Relaxed crystal structures

La3CoGe3 (C2/m), relaxed in r2SCAN:
{"group": "C2/m", "cell": {"a": 11.494, "b": 4.41, "c": 14.516, "beta": 111.28}, "sites": [["La", "4i", 0.0328, 0, 0.3874], ["La", "4i", 0.1027, 0, 0.9198], ["La", "4i", 0.2485, 0, 0.2281], ["Co", "4i", 0.2668, 0, 0.5917], ["Ge", "4i", 0.3377, 0, 0.4523], ["Ge", "4i", 0.3906, 0, 0.9239], ["Ge", "4i", 0.4453, 0, 0.757]]}

La3CoGe3 (C2/m), relaxed in PBEsol:
{"group": "C2/m", "cell": {"a": 11.223, "b": 4.335, "c": 14.208, "beta": 111.21}, "sites": [["La", "4i", 0.0262, 0, 0.3858], ["La", "4i", 0.0966, 0, 0.9168], ["La", "4i", 0.2512, 0, 0.2291], ["Co", "4i", 0.2587, 0, 0.58], ["Ge", "4i", 0.3437, 0, 0.4515], ["Ge", "4i", 0.3846, 0, 0.9244], ["Ge", "4i", 0.4379, 0, 0.7505]]}

Sm3Co2Ge3 (Cmcm), relaxed in r2SCAN:
{"group": "Cmcm", "cell": {"a": 4.243, "b": 10.678, "c": 14.211}, "sites": [["Sm", "4c", 0, 0.135, 0.25], ["Sm", "8f", 0, 0.4152, 0.1095], ["Co", "8f", 0, 0.2891, 0.5857], ["Ge", "4c", 0, 0.8299, 0.25], ["Ge", "8f", 0, 0.1245, 0.041]]}

Sm3Co2Ge3 (Cmcm), relaxed in PBEsol:
{"group": "Cmcm", "cell": {"a": 4.143, "b": 10.596, "c": 14.066}, "sites": [["Sm", "4c", 0, 0.1404, 0.25], ["Sm", "8f", 0, 0.4211, 0.1089], ["Co", "8f", 0, 0.2893, 0.5982], ["Ge", "4c", 0, 0.8357, 0.25], ["Ge", "8f", 0, 0.1381, 0.0388]]}

Ca3Ni4Ge4 (Immm), relaxed in r2SCAN:
{"group": "Immm", "cell": {"a": 4.155, "b": 4.065, "c": 23.51}, "sites": [["Ca", "2a", 0, 0, 0], ["Ca", "4j", 0.5, 0, 0.3518], ["Ni", "4j", 0.5, 0, 0.1004], ["Ni", "4i", 0, 0, 0.2484], ["Ge", "4j", 0.5, 0, 0.1998], ["Ge", "4i", 0, 0, 0.4473]]}
